Relaxed structures from a DFT study of an adlayer of atomic P on Ni-terminated δ-Ni2Si(100) (axes b < a < c)

They can include metastable forms and reference structures, such as a clean host or a free molecule. Learned potentials proposed many of the starting structures, and made any amorphous part.

A slab (Ni48P14Si24), relaxed in rev-vdW-DF2 with the first 32 atoms held:
86
Lattice="10.2355 0 0 -0.551 10.2207 0 0 0 22.5" pbc="T T F"
Ni 0.311 1.679 6
Ni 7.85 4.234 6
Ni 5.154 6.789 6
Ni 2.457 9.344 6
Ni 4.737 0.949 6.646
Ni 2.041 3.504 6.646
Ni 9.58 6.059 6.646
Ni 6.883 8.614 6.646
Si 9.008 0.055 6.872
Si 6.311 2.61 6.872
Si 3.615 5.165 6.872
Si 0.918 7.72 6.872
Si 2.542 1.332 7.232
Si -0.155 3.887 7.232
Si 7.384 6.443 7.232
Si 4.687 8.998 7.232
Ni 8.507 2.226 7.459
Ni 5.81 4.782 7.459
Ni 3.114 7.337 7.459
Ni 0.417 9.892 7.459
Ni 6.777 0.401 8.104
Ni 4.081 2.956 8.104
Ni 1.384 5.511 8.104
Ni 8.923 8.067 8.104
Ni 0.762 2.154 8.508
Ni 8.3 4.709 8.508
Ni 5.604 7.264 8.508
Ni 2.907 9.819 8.508
Ni 9.268 0.329 9.154
Ni 6.571 2.884 9.154
Ni 3.874 5.439 9.154
Ni 1.178 7.994 9.154
Si 4.973 1.2 9.325
Si 2.3 3.76 9.328
Si 9.847 6.325 9.319
Si 7.119 8.886 9.317
Si 8.774 2.51 9.692
Si 6.081 5.074 9.688
Si 3.357 7.616 9.694
Si 0.699 10.143 9.729
Ni 0.111 4.143 9.917
Ni 7.646 6.726 9.89
Ni 2.792 1.592 10.008
Ni 4.916 9.237 9.997
Ni 7.168 0.885 10.492
Ni 4.569 3.423 10.572
Ni 1.827 6.01 10.642
Ni 9.396 8.51 10.618
Ni 0.362 1.694 11.057
Ni 5.117 6.813 11.083
Ni 7.701 4.104 11.173
Ni 2.396 9.165 11.273
Si 8.958 0.145 11.607
Ni 4.661 0.857 11.618
Ni 9.475 5.932 11.559
Ni 2.11 3.508 11.651
Si 3.677 5.157 11.742
Ni 6.898 8.632 11.652
Si 6.256 2.506 11.83
Si 0.773 7.577 12.021
Si -0.15 3.732 12.133
Si 7.312 6.422 12.103
Si 2.473 1.233 12.306
Si 4.647 8.897 12.299
Ni 0.193 9.888 12.514
Ni 5.829 4.917 12.797
Ni 2.938 7.096 12.809
Ni 6.803 0.541 12.928
Ni 8.752 2.103 12.919
Ni 4.247 2.987 13.058
Ni 1.007 5.377 13.154
Ni 8.855 7.76 13.207
P 7.794 3.984 13.639
P 2.13 9.121 13.699
P 2.39 3.885 13.998
P 7.111 8.859 14.015
P 9.263 5.754 14.121
P 4.696 6.32 14.127
P 0.01 0.907 14.377
P 5.398 1.512 14.405
P 2.884 1.787 14.565
P 4.976 8.49 14.57
P 0.039 8.919 14.574
P 8.077 0.68 14.845
P 5.842 3.659 14.804
P 2.622 5.919 14.86

A slab (Ni48P14Si24), relaxed in rev-vdW-DF2 with the first 32 atoms held:
86
Lattice="10.2355 0 0 -0.551 10.2207 0 0 0 22.5" pbc="T T F"
Ni 0.311 1.679 6
Ni 7.85 4.234 6
Ni 5.154 6.789 6
Ni 2.457 9.344 6
Ni 4.737 0.949 6.646
Ni 2.041 3.504 6.646
Ni 9.58 6.059 6.646
Ni 6.883 8.614 6.646
Si 9.008 0.055 6.872
Si 6.311 2.61 6.872
Si 3.615 5.165 6.872
Si 0.918 7.72 6.872
Si 2.542 1.332 7.232
Si -0.155 3.887 7.232
Si 7.384 6.443 7.232
Si 4.687 8.998 7.232
Ni 8.507 2.226 7.459
Ni 5.81 4.782 7.459
Ni 3.114 7.337 7.459
Ni 0.417 9.892 7.459
Ni 6.777 0.401 8.104
Ni 4.081 2.956 8.104
Ni 1.384 5.511 8.104
Ni 8.923 8.067 8.104
Ni 0.762 2.154 8.508
Ni 8.3 4.709 8.508
Ni 5.604 7.264 8.508
Ni 2.907 9.819 8.508
Ni 9.268 0.329 9.154
Ni 6.571 2.884 9.154
Ni 3.874 5.439 9.154
Ni 1.178 7.994 9.154
Si 4.982 1.203 9.304
Si 2.302 3.772 9.339
Si 9.846 6.323 9.33
Si 7.125 8.885 9.318
Si 8.771 2.519 9.69
Si 6.07 5.073 9.69
Si 3.363 7.62 9.692
Si 0.696 10.144 9.724
Ni 0.111 4.145 9.937
Ni 7.642 6.718 9.9
Ni 2.797 1.599 9.957
Ni 4.928 9.239 9.986
Ni 7.18 0.906 10.507
Ni 4.569 3.437 10.603
Ni 1.855 5.995 10.633
Ni 9.383 8.512 10.606
Ni 0.328 1.677 11.055
Ni 5.079 6.784 11.095
Ni 7.683 4.11 11.157
Ni 2.397 9.188 11.28
Si 8.955 0.122 11.63
Ni 4.669 0.88 11.573
Ni 2.084 3.475 11.648
Ni 9.457 5.913 11.58
Ni 6.899 8.611 11.645
Si 3.623 5.124 11.85
Si 6.245 2.517 11.868
Si 0.774 7.558 11.95
Si 7.293 6.406 12.117
Si 2.455 1.246 12.204
Si -0.155 3.726 12.169
Si 4.659 8.899 12.28
Ni 0.219 9.857 12.513
Ni 5.797 4.902 12.807
Ni 2.969 7.159 12.797
Ni 6.763 0.502 12.922
Ni 8.652 2.13 12.855
Ni 4.132 3.007 13.109
Ni 1.081 5.388 13.098
Ni 8.867 7.77 13.199
P 7.72 3.98 13.677
P 2.121 9.136 13.735
P 7.124 8.864 14.021
P 9.306 5.753 14.065
P 2.298 3.849 14.245
P 4.676 6.307 14.178
P 0.025 0.932 14.338
P 5.341 1.415 14.384
P 3.075 1.278 14.457
P 4.986 8.483 14.565
P 0.035 8.945 14.601
P 8.105 0.711 14.8
P 5.672 3.611 14.8
P 2.576 5.956 14.85

A slab (Ni48P16Si24), relaxed in rev-vdW-DF2 with the first 32 atoms held:
88
Lattice="10.2355 0 0 -0.551 10.2207 0 0 0 22.5" pbc="T T F"
Ni 0.311 1.679 6
Ni 7.85 4.234 6
Ni 5.154 6.789 6
Ni 2.457 9.344 6
Ni 4.737 0.949 6.646
Ni 2.041 3.504 6.646
Ni 9.58 6.059 6.646
Ni 6.883 8.614 6.646
Si 9.008 0.055 6.872
Si 6.311 2.61 6.872
Si 3.615 5.165 6.872
Si 0.918 7.72 6.872
Si 2.542 1.332 7.232
Si -0.155 3.887 7.232
Si 7.384 6.443 7.232
Si 4.687 8.998 7.232
Ni 8.507 2.226 7.459
Ni 5.81 4.782 7.459
Ni 3.114 7.337 7.459
Ni 0.417 9.892 7.459
Ni 6.777 0.401 8.104
Ni 4.081 2.956 8.104
Ni 1.384 5.511 8.104
Ni 8.923 8.067 8.104
Ni 0.762 2.154 8.508
Ni 8.3 4.709 8.508
Ni 5.604 7.264 8.508
Ni 2.907 9.819 8.508
Ni 9.268 0.329 9.154
Ni 6.571 2.884 9.154
Ni 3.874 5.439 9.154
Ni 1.178 7.994 9.154
Si 4.964 1.188 9.118
Si 9.807 6.298 9.118
Si 2.3 3.777 9.496
Si 7.142 8.888 9.497
Si 8.769 2.491 9.74
Si 6.06 5.058 9.74
Si 3.376 7.601 9.74
Si 0.667 10.168 9.74
Ni 2.805 1.616 9.933
Ni 0.115 4.166 9.933
Ni 7.648 6.726 9.933
Ni 4.957 9.277 9.933
Ni 7.359 0.754 10.704
Ni 4.402 3.554 10.703
Ni 1.964 5.865 10.703
Ni 9.243 8.666 10.704
Ni 0.368 1.739 10.99
Ni 7.954 4.343 10.99
Ni 5.212 6.851 10.99
Ni 2.56 9.453 10.99
Ni 4.864 1.081 11.32
Ni 9.705 6.192 11.32
Si 6.419 2.723 11.681
Si 1.025 7.834 11.682
Ni 2.01 3.472 12.076
Ni 6.852 8.582 12.079
Si 9.037 0.086 12.205
Si 2.778 1.261 12.25
Si 3.643 5.195 12.2
Si 9.997 4.119 12.25
Si 7.619 6.372 12.25
Si 4.604 9.229 12.25
Ni 8.576 2.304 12.372
Ni 5.884 4.855 12.371
Ni 3.183 7.414 12.371
Ni 0.491 9.966 12.372
Ni 6.53 0.812 13.144
Ni 4.506 2.731 13.143
Ni 1.136 5.924 13.143
Ni 9.346 7.842 13.144
P 0.537 1.917 13.272
P 5.379 7.027 13.273
P 2.792 4.298 14.159
P 7.633 9.405 14.161
P 7.705 2.468 14.426
P 6.095 3.995 14.425
P 2.312 7.578 14.425
P 0.702 9.105 14.426
P 3.414 1.16 14.583
P 9.861 4.75 14.583
P 8.259 6.268 14.584
P 4.465 9.862 14.584
P 6.934 0.575 15.422
P 4.244 3.124 15.423
P 1.542 5.684 15.423
P 9.088 8.234 15.423

A slab (Ni48P16Si24), relaxed in rev-vdW-DF2 with the first 32 atoms held:
88
Lattice="10.2355 0 0 -0.551 10.2207 0 0 0 22.5" pbc="T T F"
Ni 0.311 1.679 6
Ni 7.85 4.234 6
Ni 5.154 6.789 6
Ni 2.457 9.344 6
Ni 4.737 0.949 6.646
Ni 2.041 3.504 6.646
Ni 9.58 6.059 6.646
Ni 6.883 8.614 6.646
Si 9.008 0.055 6.872
Si 6.311 2.61 6.872
Si 3.615 5.165 6.872
Si 0.918 7.72 6.872
Si 2.542 1.332 7.232
Si -0.155 3.887 7.232
Si 7.384 6.443 7.232
Si 4.687 8.998 7.232
Ni 8.507 2.226 7.459
Ni 5.81 4.782 7.459
Ni 3.114 7.337 7.459
Ni 0.417 9.892 7.459
Ni 6.777 0.401 8.104
Ni 4.081 2.956 8.104
Ni 1.384 5.511 8.104
Ni 8.923 8.067 8.104
Ni 0.762 2.154 8.508
Ni 8.3 4.709 8.508
Ni 5.604 7.264 8.508
Ni 2.907 9.819 8.508
Ni 9.268 0.329 9.154
Ni 6.571 2.884 9.154
Ni 3.874 5.439 9.154
Ni 1.178 7.994 9.154
Si 4.983 1.215 9.285
Si 9.832 6.318 9.285
Si 2.307 3.784 9.408
Si 7.136 8.882 9.385
Si 8.771 2.507 9.719
Si 6.086 5.047 9.71
Si 3.364 7.627 9.71
Si 0.683 10.171 9.72
Ni 2.792 1.622 9.948
Ni 0.121 4.153 9.948
Ni 7.65 6.714 9.954
Ni 4.944 9.278 9.954
Ni 7.223 0.893 10.62
Ni 4.531 3.447 10.59
Ni 1.85 5.987 10.59
Ni 9.39 8.538 10.62
Ni 5.132 6.766 10.948
Ni 0.304 1.671 11.037
Ni 7.894 4.273 11.047
Ni 2.494 9.39 11.047
Ni 4.806 1.06 11.553
Ni 9.687 6.134 11.553
Ni 6.799 8.526 11.687
Si 8.957 0.001 11.809
Ni 1.977 3.437 11.785
Si 6.351 2.684 11.926
Si 3.562 5.109 11.883
Si 0.99 7.763 11.926
Si 2.601 1.241 12.215
Si 9.986 3.942 12.215
Si 7.517 6.363 12.25
Si 4.601 9.126 12.25
Ni 5.776 4.848 12.405
Ni 3.182 7.306 12.406
Ni 8.52 2.224 12.473
Ni 0.414 9.905 12.472
Ni 4.139 3.028 13.128
Ni 1.453 5.573 13.128
Ni 6.834 0.413 13.165
P 5.392 7.04 13.23
Ni 8.933 8.123 13.165
P 10.158 1.268 13.739
P 2.099 3.565 14.259
P 3.53 1.074 14.435
P 9.77 4.86 14.435
P 8.109 9.908 14.416
P 7.552 2.594 14.47
P 5.852 4.025 14.476
P 8.165 6.387 14.543
P 2.356 7.337 14.476
P 0.837 8.959 14.469
P 4.59 9.775 14.544
P 4.013 3.008 15.419
P 1.44 5.446 15.419
P 6.92 0.715 15.501
P 9.229 8.226 15.501

A slab (Ni48P16Si24), relaxed in rev-vdW-DF2 with the first 32 atoms held:
88
Lattice="10.2355 0 0 -0.551 10.2207 0 0 0 22.5" pbc="T T F"
Ni 0.311 1.679 6
Ni 7.85 4.234 6
Ni 5.154 6.789 6
Ni 2.457 9.344 6
Ni 4.737 0.949 6.646
Ni 2.041 3.504 6.646
Ni 9.58 6.059 6.646
Ni 6.883 8.614 6.646
Si 9.008 0.055 6.872
Si 6.311 2.61 6.872
Si 3.615 5.165 6.872
Si 0.918 7.72 6.872
Si 2.542 1.332 7.232
Si -0.155 3.887 7.232
Si 7.384 6.443 7.232
Si 4.687 8.998 7.232
Ni 8.507 2.226 7.459
Ni 5.81 4.782 7.459
Ni 3.114 7.337 7.459
Ni 0.417 9.892 7.459
Ni 6.777 0.401 8.104
Ni 4.081 2.956 8.104
Ni 1.384 5.511 8.104
Ni 8.923 8.067 8.104
Ni 0.762 2.154 8.508
Ni 8.3 4.709 8.508
Ni 5.604 7.264 8.508
Ni 2.907 9.819 8.508
Ni 9.268 0.329 9.154
Ni 6.571 2.884 9.154
Ni 3.874 5.439 9.154
Ni 1.178 7.994 9.154
Si 4.971 1.198 9.169
Si 9.814 6.313 9.261
Si 2.303 3.772 9.396
Si 7.127 8.868 9.476
Si 8.768 2.516 9.721
Si 6.047 5.07 9.748
Si 0.678 10.168 9.729
Si 3.373 7.588 9.758
Ni 2.797 1.607 9.925
Ni 0.119 4.166 9.919
Ni 7.64 6.713 10.011
Ni 4.94 9.274 9.95
Ni 7.218 0.851 10.606
Ni 9.335 8.519 10.618
Ni 4.421 3.538 10.659
Ni 1.957 5.864 10.658
Ni 0.347 1.736 10.977
Ni 7.906 4.312 11.013
Ni 5.229 6.904 10.999
Ni 2.537 9.446 11.023
Ni 4.782 1.092 11.385
Ni 9.719 6.098 11.51
Si 1.087 7.775 11.612
Si 9.062 0.1 11.651
Si 6.365 2.736 11.74
Ni 2.036 3.41 11.753
Ni 6.902 8.693 12.077
Si 9.999 3.954 12.188
Si 2.65 1.273 12.277
Ni 5.801 4.888 12.331
Si 3.525 5.09 12.303
Si 7.575 6.422 12.324
Si 4.585 9.224 12.262
Ni 8.525 2.244 12.437
Ni 3.205 7.346 12.373
Ni 0.437 9.932 12.457
Ni 6.502 0.822 13.159
Ni 4.441 2.816 13.176
P 5.398 7.073 13.281
Ni -0.353 7.719 13.357
P 9.841 0.934 13.788
Ni 0.404 5.415 13.88
P 1.305 3.334 13.965
P 7.657 9.549 14.089
P 1.887 7.411 14.16
P 6.098 4.101 14.396
P 8.582 6.115 14.377
P 7.687 2.538 14.498
P 3.341 1.269 14.585
P 2.991 4.603 14.615
P 4.392 9.933 14.555
P 0.698 9.24 14.67
P 6.838 0.612 15.434
P 8.863 8.132 15.374
P 4.437 3.134 15.505
P 1.651 5.944 15.747

A slab (Ni48P16Si24), relaxed in rev-vdW-DF2 with the first 32 atoms held:
88
Lattice="10.2355 0 0 -0.551 10.2207 0 0 0 22.5" pbc="T T F"
Ni 0.311 1.679 6
Ni 7.85 4.234 6
Ni 5.154 6.789 6
Ni 2.457 9.344 6
Ni 4.737 0.949 6.646
Ni 2.041 3.504 6.646
Ni 9.58 6.059 6.646
Ni 6.883 8.614 6.646
Si 9.008 0.055 6.872
Si 6.311 2.61 6.872
Si 3.615 5.165 6.872
Si 0.918 7.72 6.872
Si 2.542 1.332 7.232
Si -0.155 3.887 7.232
Si 7.384 6.443 7.232
Si 4.687 8.998 7.232
Ni 8.507 2.226 7.459
Ni 5.81 4.782 7.459
Ni 3.114 7.337 7.459
Ni 0.417 9.892 7.459
Ni 6.777 0.401 8.104
Ni 4.081 2.956 8.104
Ni 1.384 5.511 8.104
Ni 8.923 8.067 8.104
Ni 0.762 2.154 8.508
Ni 8.3 4.709 8.508
Ni 5.604 7.264 8.508
Ni 2.907 9.819 8.508
Ni 9.268 0.329 9.154
Ni 6.571 2.884 9.154
Ni 3.874 5.439 9.154
Ni 1.178 7.994 9.154
Si 4.97 1.204 9.167
Si 9.824 6.315 9.232
Si 2.3 3.772 9.437
Si 7.142 8.864 9.471
Si 8.773 2.505 9.724
Si 6.075 5.06 9.728
Si 3.379 7.619 9.721
Si 0.683 10.171 9.72
Ni 0.109 4.151 9.931
Ni 4.95 9.275 9.917
Ni 2.786 1.61 9.954
Ni 7.656 6.71 9.992
Ni 7.23 0.849 10.596
Ni 4.495 3.441 10.593
Ni 1.837 6 10.556
Ni 9.386 8.528 10.64
Ni 0.381 1.749 11.038
Ni 5.241 6.898 10.974
Ni 2.474 9.37 11.038
Ni 7.88 4.265 11.074
Ni 4.801 1.02 11.371
Ni 9.707 6.081 11.469
Si 9.078 0.135 11.656
Si 3.568 5.157 11.745
Si 6.365 2.677 11.83
Ni 2.062 3.424 11.867
Si 1.005 7.736 11.926
Ni 6.979 8.645 12.044
Si -0.206 3.904 12.221
Si 4.61 9.166 12.216
Si 2.68 1.218 12.279
Si 7.555 6.299 12.29
Ni 5.699 4.85 12.403
Ni 3.22 7.303 12.369
Ni 8.501 2.222 12.521
Ni 0.446 9.916 12.506
Ni 6.568 0.622 13.13
Ni 4.402 2.714 13.103
Ni 1.406 5.564 13.093
P 5.466 7.087 13.249
Ni 9.201 7.832 13.182
P 9.898 1.004 13.83
P 7.881 9.509 14.088
P 2.537 3.914 14.228
P 2.374 7.349 14.434
P 4.662 4.648 14.477
P 9.848 4.627 14.507
P 0.766 8.887 14.505
P 4.402 9.666 14.539
P 3.518 1.166 14.62
P 7.304 2.325 14.571
P 8.224 6.14 14.583
P 5.156 2.658 15.318
P 6.905 0.288 15.435
P 1.437 5.54 15.424
P 9.146 8.044 15.472

A slab (Ni48P18Si24), relaxed in rev-vdW-DF2 with the first 32 atoms held:
90
Lattice="10.2355 0 0 -0.551 10.2207 0 0 0 22.5" pbc="T T F"
Ni 0.311 1.679 6
Ni 7.85 4.234 6
Ni 5.154 6.789 6
Ni 2.457 9.344 6
Ni 4.737 0.949 6.646
Ni 2.041 3.504 6.646
Ni 9.58 6.059 6.646
Ni 6.883 8.614 6.646
Si 9.008 0.055 6.872
Si 6.311 2.61 6.872
Si 3.615 5.165 6.872
Si 0.918 7.72 6.872
Si 2.542 1.332 7.232
Si -0.155 3.887 7.232
Si 7.384 6.443 7.232
Si 4.687 8.998 7.232
Ni 8.507 2.226 7.459
Ni 5.81 4.782 7.459
Ni 3.114 7.337 7.459
Ni 0.417 9.892 7.459
Ni 6.777 0.401 8.104
Ni 4.081 2.956 8.104
Ni 1.384 5.511 8.104
Ni 8.923 8.067 8.104
Ni 0.762 2.154 8.508
Ni 8.3 4.709 8.508
Ni 5.604 7.264 8.508
Ni 2.907 9.819 8.508
Ni 9.268 0.329 9.154
Ni 6.571 2.884 9.154
Ni 3.874 5.439 9.154
Ni 1.178 7.994 9.154
Si 4.96 1.194 9.313
Si 9.803 6.304 9.313
Si 2.284 3.775 9.49
Si 7.126 8.886 9.49
Si 8.777 2.541 9.712
Si 6.112 5.058 9.709
Si 3.384 7.651 9.712
Si 0.719 10.169 9.709
Ni 2.793 1.636 10.048
Ni 7.635 6.746 10.048
Ni 0.105 4.166 10.062
Ni 4.947 9.277 10.062
Ni 7.237 0.854 10.553
Ni 4.51 3.457 10.574
Ni 1.844 5.964 10.553
Ni 9.352 8.567 10.574
Ni 0.37 1.687 10.909
Ni 5.213 6.797 10.909
Ni 8 4.444 11.067
Ni 2.607 9.554 11.068
Ni 4.874 1.172 11.618
Ni 9.717 6.282 11.617
Si 6.461 2.761 11.663
Si 1.069 7.871 11.664
Si 8.94 0.001 11.83
Si 3.546 5.112 11.831
Ni 1.814 3.463 12.006
Ni 6.657 8.573 12.005
Ni 8.635 2.277 12.162
Ni 3.242 7.387 12.161
Ni 5.808 4.846 12.268
Ni 0.414 9.955 12.267
Si 2.795 1.268 12.522
Si 7.638 6.378 12.522
Si 9.892 4.246 12.577
Si 4.499 9.357 12.577
Ni 6.884 0.708 13.141
Ni 1.487 5.821 13.14
P 0.43 1.829 13.191
Ni 4.098 3.189 13.201
P 5.273 6.942 13.191
Ni 8.942 8.297 13.202
P 7.923 2.539 14.192
P 2.205 3.76 14.221
P 6.237 4.018 14.24
P 2.53 7.649 14.192
P 7.048 8.869 14.221
P 0.845 9.13 14.24
P 2.7 0.591 14.895
P 5.585 1.156 14.864
P 9.277 4.335 14.912
P 7.54 5.7 14.895
P 0.188 6.269 14.864
P 3.886 9.447 14.912
P 7.682 0.699 15.426
P 2.289 5.809 15.424
P 4.7 3.089 15.468
P 9.544 8.204 15.469

A slab (Ni48P18Si24), relaxed in rev-vdW-DF2 with the first 32 atoms held:
90
Lattice="10.2355 0 0 -0.551 10.2207 0 0 0 22.5" pbc="T T F"
Ni 0.311 1.679 6
Ni 7.85 4.234 6
Ni 5.154 6.789 6
Ni 2.457 9.344 6
Ni 4.737 0.949 6.646
Ni 2.041 3.504 6.646
Ni 9.58 6.059 6.646
Ni 6.883 8.614 6.646
Si 9.008 0.055 6.872
Si 6.311 2.61 6.872
Si 3.615 5.165 6.872
Si 0.918 7.72 6.872
Si 2.542 1.332 7.232
Si -0.155 3.887 7.232
Si 7.384 6.443 7.232
Si 4.687 8.998 7.232
Ni 8.507 2.226 7.459
Ni 5.81 4.782 7.459
Ni 3.114 7.337 7.459
Ni 0.417 9.892 7.459
Ni 6.777 0.401 8.104
Ni 4.081 2.956 8.104
Ni 1.384 5.511 8.104
Ni 8.923 8.067 8.104
Ni 0.762 2.154 8.508
Ni 8.3 4.709 8.508
Ni 5.604 7.264 8.508
Ni 2.907 9.819 8.508
Ni 9.268 0.329 9.154
Ni 6.571 2.884 9.154
Ni 3.874 5.439 9.154
Ni 1.178 7.994 9.154
Si 4.967 1.183 9.305
Si 9.801 6.301 9.306
Si 2.291 3.768 9.46
Si 7.137 8.882 9.494
Si 8.764 2.551 9.704
Si 6.096 5.065 9.725
Si 3.381 7.638 9.725
Si 0.727 10.166 9.704
Ni 2.8 1.613 10.048
Ni 0.112 4.16 10.049
Ni 7.629 6.742 10.061
Ni 4.973 9.258 10.06
Ni 7.253 0.863 10.546
Ni 9.359 8.566 10.546
Ni 4.509 3.434 10.572
Ni 1.838 5.965 10.572
Ni 0.314 1.681 10.884
Ni 5.179 6.816 10.945
Ni 7.994 4.428 11.063
Ni 2.643 9.498 11.063
Ni 4.943 1.086 11.6
Ni 9.706 6.272 11.6
Si 6.448 2.753 11.683
Si 1.054 7.865 11.683
Si 8.964 0.009 11.785
Ni 1.891 3.345 11.866
Si 3.554 5.101 11.854
Ni 6.787 8.513 12.081
Ni 8.618 2.279 12.209
Ni 0.463 10.006 12.209
Ni 5.81 4.842 12.269
Ni 3.174 7.34 12.269
Si 2.886 1.223 12.503
Si 9.953 4.226 12.503
Si 7.626 6.32 12.559
Si 4.551 9.233 12.559
Ni 6.94 0.625 13.132
Ni 4.136 3.147 13.147
Ni 1.571 5.578 13.147
Ni 9.137 8.242 13.132
P 0.458 1.833 13.184
P 5.317 6.962 13.225
P 2.129 3.598 14.079
P 7.817 2.636 14.197
P 0.864 9.225 14.197
P 6.046 4.017 14.302
P 2.337 7.531 14.303
P 7.275 9.028 14.353
P 2.793 0.578 14.846
P 5.606 1.039 14.832
P 9.314 4.098 14.846
P 9.622 6.932 14.832
P 7.798 5.702 14.936
P 3.925 9.372 14.937
P 4.555 2.878 15.41
P 1.28 5.981 15.411
P 7.679 0.875 15.555
P 9.347 8.993 15.555

A slab (Ni48P18Si24), relaxed in rev-vdW-DF2 with the first 32 atoms held:
90
Lattice="10.2355 0 0 -0.551 10.2207 0 0 0 22.5" pbc="T T F"
Ni 0.311 1.679 6
Ni 7.85 4.234 6
Ni 5.154 6.789 6
Ni 2.457 9.344 6
Ni 4.737 0.949 6.646
Ni 2.041 3.504 6.646
Ni 9.58 6.059 6.646
Ni 6.883 8.614 6.646
Si 9.008 0.055 6.872
Si 6.311 2.61 6.872
Si 3.615 5.165 6.872
Si 0.918 7.72 6.872
Si 2.542 1.332 7.232
Si -0.155 3.887 7.232
Si 7.384 6.443 7.232
Si 4.687 8.998 7.232
Ni 8.507 2.226 7.459
Ni 5.81 4.782 7.459
Ni 3.114 7.337 7.459
Ni 0.417 9.892 7.459
Ni 6.777 0.401 8.104
Ni 4.081 2.956 8.104
Ni 1.384 5.511 8.104
Ni 8.923 8.067 8.104
Ni 0.762 2.154 8.508
Ni 8.3 4.709 8.508
Ni 5.604 7.264 8.508
Ni 2.907 9.819 8.508
Ni 9.268 0.329 9.154
Ni 6.571 2.884 9.154
Ni 3.874 5.439 9.154
Ni 1.178 7.994 9.154
Si 4.976 1.188 9.185
Si 9.819 6.302 9.234
Si 2.287 3.786 9.425
Si 7.145 8.91 9.463
Si 6.107 5.06 9.709
Si 3.378 7.64 9.72
Si 0.686 10.151 9.692
Si 8.779 2.503 9.753
Ni 2.786 1.611 9.925
Ni 0.1 4.151 10.012
Ni 7.67 6.758 9.967
Ni 4.949 9.286 10.003
Ni 4.506 3.451 10.565
Ni 1.833 5.991 10.568
Ni 7.353 0.82 10.664
Ni 9.328 8.755 10.78
Ni 5.188 6.805 10.901
Ni 7.975 4.393 11.05
Ni 2.537 9.436 11.047
Ni 0.218 1.463 11.068
Ni 4.889 1.077 11.426
Ni 9.742 6.303 11.498
Si 6.412 2.758 11.716
Ni 1.872 3.354 11.804
Si 3.573 5.09 11.789
Si 1.033 7.886 11.843
Ni 6.752 8.628 11.794
Si 2.799 1.289 12.182
Ni 5.801 4.907 12.322
Si 7.623 6.487 12.3
Ni 3.209 7.312 12.294
Si 8.353 10.206 12.345
Si 9.914 4.213 12.389
Ni 8.489 2.281 12.489
Si 4.426 9.3 12.559
Ni 0.681 10.049 12.811
Ni 6.628 0.664 13.129
Ni 4.3 2.893 13.114
Ni 1.66 5.455 13.105
P 5.454 7.206 13.126
P 0.365 1.963 13.258
Ni 9.192 8.16 13.319
P 2.236 3.47 14.218
P 7.639 2.939 14.444
P 0.972 8.392 14.443
P 5.944 4.427 14.47
P 2.647 6.992 14.473
P 8.109 6.346 14.631
P 5.143 1.428 14.685
P 9.439 4.559 14.669
P 2.249 0.172 14.914
P 3.743 9.604 14.905
P 8.785 9.902 14.891
P 6.615 9.829 15.084
P 4.181 3.358 15.43
P 1.4 5.253 15.375
P 9.415 7.898 15.697
P 6.905 1.592 16.117

A slab (Ni48P18Si24), relaxed in rev-vdW-DF2 with the first 32 atoms held:
90
Lattice="10.2355 0 0 -0.551 10.2207 0 0 0 22.5" pbc="T T F"
Ni 0.311 1.679 6
Ni 7.85 4.234 6
Ni 5.154 6.789 6
Ni 2.457 9.344 6
Ni 4.737 0.949 6.646
Ni 2.041 3.504 6.646
Ni 9.58 6.059 6.646
Ni 6.883 8.614 6.646
Si 9.008 0.055 6.872
Si 6.311 2.61 6.872
Si 3.615 5.165 6.872
Si 0.918 7.72 6.872
Si 2.542 1.332 7.232
Si -0.155 3.887 7.232
Si 7.384 6.443 7.232
Si 4.687 8.998 7.232
Ni 8.507 2.226 7.459
Ni 5.81 4.782 7.459
Ni 3.114 7.337 7.459
Ni 0.417 9.892 7.459
Ni 6.777 0.401 8.104
Ni 4.081 2.956 8.104
Ni 1.384 5.511 8.104
Ni 8.923 8.067 8.104
Ni 0.762 2.154 8.508
Ni 8.3 4.709 8.508
Ni 5.604 7.264 8.508
Ni 2.907 9.819 8.508
Ni 9.268 0.329 9.154
Ni 6.571 2.884 9.154
Ni 3.874 5.439 9.154
Ni 1.178 7.994 9.154
Si 4.971 1.176 9.254
Si 9.794 6.305 9.255
Si 2.293 3.77 9.479
Si 7.132 8.877 9.487
Si 8.776 2.552 9.702
Si 6.079 5.046 9.743
Si 3.364 7.619 9.743
Si 0.727 10.178 9.702
Ni 2.825 1.624 10.027
Ni 0.121 4.186 10.027
Ni 7.611 6.728 10.059
Ni 4.96 9.24 10.059
Ni 7.252 0.861 10.525
Ni 9.357 8.565 10.525
Ni 4.417 3.537 10.682
Ni 1.946 5.879 10.682
Ni 0.361 1.731 10.872
Ni 8.005 4.405 11.049
Ni 5.139 6.774 10.963
Ni 2.62 9.508 11.049
Ni 4.931 1.055 11.516
Ni 9.675 6.258 11.516
Si 6.451 2.75 11.636
Si 1.051 7.867 11.635
Si 8.399 10.214 11.771
Ni 1.946 3.405 11.951
Ni 6.731 8.454 12.024
Ni 8.623 2.248 12.178
Si 3.588 5.137 12.21
Ni 0.432 10.008 12.178
Ni 5.866 4.854 12.312
Ni 3.183 7.396 12.312
Si 2.878 1.263 12.465
Si 9.993 4.219 12.465
Si 7.668 6.297 12.584
Si 4.527 9.274 12.584
Ni 6.932 0.577 13.093
P 0.544 1.924 13.117
Ni 9.09 8.23 13.093
Ni 4.639 2.782 13.232
Ni 1.181 6.059 13.231
P 5.29 6.932 13.27
P 2.644 4.141 14.01
P 7.979 2.634 14.2
P 7.189 8.935 14.243
P 0.851 9.386 14.2
P 6.239 4.034 14.348
P 2.344 7.726 14.348
P 2.759 0.756 14.833
P 5.539 1.221 14.756
P 9.494 4.073 14.833
P 9.809 6.874 14.757
P 7.964 5.679 14.961
P 3.894 9.536 14.962
P 7.626 0.837 15.415
P 9.312 8.936 15.417
P 1.461 6.107 15.549
P 4.673 3.063 15.551
